Lu2N (R-3m)

Lu2N was modelled from Sc2N (R-3m; itself a constructed crystal) by replacing Sc by Lu.

How was it computed?
The geometry is from r2SCAN (our DFT code, 500 eV cutoff) under symmetry constraints. Values from the hybrid HSE06 (our DFT code) follow a separate relaxation.

Computing times, on virtual CPUs of a shared AMD EPYC server
Method | k-points | One run
r2SCAN (our DFT code) | 14×14×14 | 51 s on 1 CPU
r2SCAN+SOC (our DFT code) | 14×14×14 | 65 s on 2 CPUs
mBEEF (VASP) | 14×14×14 | not given
HSEsol (our DFT code) | 11×11×11 | 32 s on 8 CPUs
HSE06 (our DFT code) | 11×11×11 | 29 s on 8 CPUs
One run is the wall time to compute the 3-atom cell from scratch, at fixed geometry with those k-points, plus any analysis of its bands, orbitals and charges, which differs between methods.

The plasma energy is the unscreened one, from the bands' slopes on the Fermi surface, which was sampled on a fine grid of its own, and not on the k-mesh. It is not the plasmon's energy, which is shifted by transitions between bands. Among metals that have been measured, Drude fits to optical data mostly come within 10% of such values for simple and noble metals. They are up to about 40% lower for transition metals and their compounds, and lower still for strongly correlated ones. The mean over directions is a root mean square, and can be far from the value in any one direction: here the values in the basal plane and along c differ by a factor of up to 1.7. The resistivity is only the part that phonons cause in a perfect, ordered crystal, by the Boltzmann equation with harmonic phonons and no thermal expansion. In tests, half of 74 compounds measured 1.1 to 2 times r2SCAN's value, or 1.2 to 2.1 times PBEsol's, in part from their defects. A quarter measured more, carbides often several times as much, and a few about a third less than was computed. The mean over directions is the inverse of the mean conductivity, and is near a polycrystal's value. HSE06 tends to make a metal's bands too wide and its moments too large, so a GGA is often nearer to measurement.

Where are the atoms?
Trigonal, R-3m (No. 166, hexagonal axes), with a = 3.379 Å, c = 16.841 Å
N 3a (0, 0, 0)
Lu 6c (0, 0, 0.2559)

What does the calculation predict?
Formation energy (eV/atom): r2SCAN gives −1.281, HSE06 gives −1.157
Volume per atom (Å³): r2SCAN gives 18.50, HSE06 gives 18.82
Resistivity from phonons at 300 K (mean over directions), in μΩ cm: r2SCAN gives 36.5
Drude plasma energy (mean over directions), in eV: r2SCAN gives 3.85

It has no band gap in r2SCAN, and the states at the Fermi level are mainly Lu d. It has none in HSEsol or HSE06 either. PBEsol in our DFT code disagrees on the resistivity from phonons at 300 K (mean over directions), giving 26.3 μΩ cm.

What is known of its stability?
At 0 K, r2SCAN finds no imaginary vibration in a supercell of 375 atoms.